Relaxed structures: RbNa2Au3Bi2

In RbNa2Au3Bi2, one Rb atom in 4 was replaced by Sr, Cs or Ba. All runs used one cell of 32 atoms, in which the atoms and the lattice relaxed.

RbNa2Au3Bi2 (R-3m), relaxed in r2SCAN (VASP) (doubtful: the k-mesh, or the interpolation on it, may be too coarse):
{"group": "R-3m", "cell": {"a": 5.874, "c": 23.412}, "sites": [["Au", "9d", 0, 0.5, 0.5], ["Bi", "6c", 0, 0, 0.262], ["Na", "6c", 0, 0, 0.4315], ["Rb", "3a", 0, 0, 0]]}

RbNa2Au3Bi2 (R-3m), relaxed in PBEsol (VASP) (doubtful: the k-mesh, or the interpolation on it, may be too coarse):
{"group": "R-3m", "cell": {"a": 5.795, "c": 22.889}, "sites": [["Au", "9d", 0, 0.5, 0.5], ["Bi", "6c", 0, 0, 0.2643], ["Na", "6c", 0, 0, 0.4304], ["Rb", "3a", 0, 0, 0]]}

RbNa2Au3Bi2 (R-3m), relaxed in N12 (VASP) (doubtful: the k-mesh, or the interpolation on it, may be too coarse):
{"group": "R-3m", "cell": {"a": 5.936, "c": 22.879}, "sites": [["Au", "9d", 0, 0.5, 0.5], ["Bi", "6c", 0, 0, 0.2635], ["Na", "6c", 0, 0, 0.4306], ["Rb", "3a", 0, 0, 0]]}

Sr substituting for Rb in RbNa2Au3Bi2 (R-3m), 1 in 4, relaxed in r2SCAN (VASP) (doubtful: the k-mesh, or the interpolation on it, may be too coarse):
{"group": "R-3m", "cell": {"a": 11.704, "c": 22.597}, "sites": [["Au", "18g", 0, 0.2499, 0.5], ["Au", "18h", 0.0841, 0.1683, 0.1694], ["Bi", "6c", 0, 0, 0.2668], ["Bi", "18h", 0.0079, 0.504, 0.7341], ["Na", "6c", 0, 0, 0.4293], ["Na", "18h", 0.0033, 0.5016, 0.429], ["Rb", "9e", 0, 0.5, 0], ["Sr", "3a", 0, 0, 0]]}

Sr substituting for Rb in RbNa2Au3Bi2 (R-3m), 1 in 4, relaxed in PBEsol (VASP) (doubtful: the k-mesh, or the interpolation on it, may be too coarse):
{"group": "R-3m", "cell": {"a": 11.529, "c": 22.264}, "sites": [["Au", "18g", 0, 0.2502, 0.5], ["Au", "18h", 0.0833, 0.1666, 0.1666], ["Bi", "6c", 0, 0, 0.2673], ["Bi", "18h", 0.0048, 0.5024, 0.7314], ["Na", "6c", 0, 0, 0.4288], ["Na", "18h", 0.0023, 0.5011, 0.429], ["Rb", "9e", 0, 0.5, 0], ["Sr", "3a", 0, 0, 0]]}

Sr substituting for Rb in RbNa2Au3Bi2 (R-3m), 1 in 4, relaxed in N12 (VASP) (doubtful: the k-mesh, or the interpolation on it, may be too coarse):
{"group": "R-3m", "cell": {"a": 11.802, "c": 22.174}, "sites": [["Au", "18g", 0, 0.2495, 0.5], ["Au", "18h", 0.0842, 0.1684, 0.1689], ["Bi", "6c", 0, 0, 0.2678], ["Bi", "18h", 0.0069, 0.5035, 0.7323], ["Na", "6c", 0, 0, 0.4292], ["Na", "18h", 0.0002, 0.5001, 0.4289], ["Rb", "9e", 0, 0.5, 0], ["Sr", "3a", 0, 0, 0]]}

Cs substituting for Rb in RbNa2Au3Bi2 (R-3m), 1 in 4, relaxed in r2SCAN (VASP) (doubtful: the k-mesh, or the interpolation on it, may be too coarse):
{"group": "R-3m", "cell": {"a": 11.741, "c": 23.927}, "sites": [["Au", "18g", 0, 0.2491, 0.5], ["Au", "18h", 0.0833, 0.1667, 0.1656], ["Bi", "6c", 0, 0, 0.2592], ["Bi", "18h", 0.0028, 0.5014, 0.2603], ["Cs", "3a", 0, 0, 0], ["Na", "6c", 0, 0, 0.4329], ["Na", "18h", 0.0005, 0.5002, 0.4328], ["Rb", "9e", 0, 0.5, 0]]}

Cs substituting for Rb in RbNa2Au3Bi2 (R-3m), 1 in 4, relaxed in PBEsol (VASP) (doubtful: the k-mesh, or the interpolation on it, may be too coarse):
{"group": "R-3m", "cell": {"a": 11.591, "c": 23.252}, "sites": [["Au", "18g", 0, 0.2493, 0.5], ["Au", "18h", 0.0833, 0.1667, 0.1661], ["Bi", "6c", 0, 0, 0.2625], ["Bi", "18h", 0.0017, 0.5009, 0.2629], ["Cs", "3a", 0, 0, 0], ["Na", "6c", 0, 0, 0.4315], ["Na", "18h", 0.0008, 0.5004, 0.4315], ["Rb", "9e", 0, 0.5, 0]]}

Cs substituting for Rb in RbNa2Au3Bi2 (R-3m), 1 in 4, relaxed in N12 (VASP) (doubtful: the k-mesh, or the interpolation on it, may be too coarse):
{"group": "R-3m", "cell": {"a": 11.87, "c": 23.253}, "sites": [["Au", "18g", 0, 0.2491, 0.5], ["Au", "18h", 0.0833, 0.1667, 0.1655], ["Bi", "6c", 0, 0, 0.2611], ["Bi", "18h", 0.0027, 0.5014, 0.2623], ["Cs", "3a", 0, 0, 0], ["Na", "6c", 0, 0, 0.4319], ["Na", "18h", 0.0009, 0.5004, 0.4319], ["Rb", "9e", 0, 0.5, 0]]}

Ba substituting for Rb in RbNa2Au3Bi2 (R-3m), 1 in 4, relaxed in r2SCAN (VASP) (doubtful: two programs disagree under PBEsol):
{"group": "R-3m", "cell": {"a": 11.749, "c": 22.647}, "sites": [["Au", "18g", 0, 0.2524, 0.5], ["Au", "18h", 0.0828, 0.1656, 0.165], ["Ba", "3a", 0, 0, 0], ["Bi", "6c", 0, 0, 0.2642], ["Bi", "18h", 0.0002, 0.5001, 0.7341], ["Na", "6c", 0, 0, 0.4289], ["Na", "18h", 0.0065, 0.5032, 0.4298], ["Rb", "9e", 0, 0.5, 0]]}

Ba substituting for Rb in RbNa2Au3Bi2 (R-3m), 1 in 4, relaxed in PBEsol (VASP) (doubtful: two programs disagree under PBEsol):
{"group": "R-3m", "cell": {"a": 11.58, "c": 22.365}, "sites": [["Au", "18g", 0, 0.251, 0.5], ["Au", "18h", 0.0831, 0.1661, 0.1653], ["Ba", "3a", 0, 0, 0], ["Bi", "6c", 0, 0, 0.2658], ["Bi", "18h", 0.0006, 0.5003, 0.7323], ["Na", "6c", 0, 0, 0.4287], ["Na", "18h", 0.0045, 0.5023, 0.4295], ["Rb", "9e", 0, 0.5, 0]]}

Ba substituting for Rb in RbNa2Au3Bi2 (R-3m), 1 in 4, relaxed in N12 (VASP) (doubtful: the k-mesh, or the interpolation on it, may be too coarse):
{"group": "R-3m", "cell": {"a": 11.859, "c": 22.128}, "sites": [["Au", "18g", 0, 0.252, 0.5], ["Au", "18h", 0.0827, 0.1654, 0.1642], ["Ba", "3a", 0, 0, 0], ["Bi", "6c", 0, 0, 0.2651], ["Bi", "18h", 0.0009, 0.5004, 0.2679], ["Na", "6c", 0, 0, 0.4286], ["Na", "18h", 0.0043, 0.5021, 0.4292], ["Rb", "9e", 0, 0.5, 0]]}
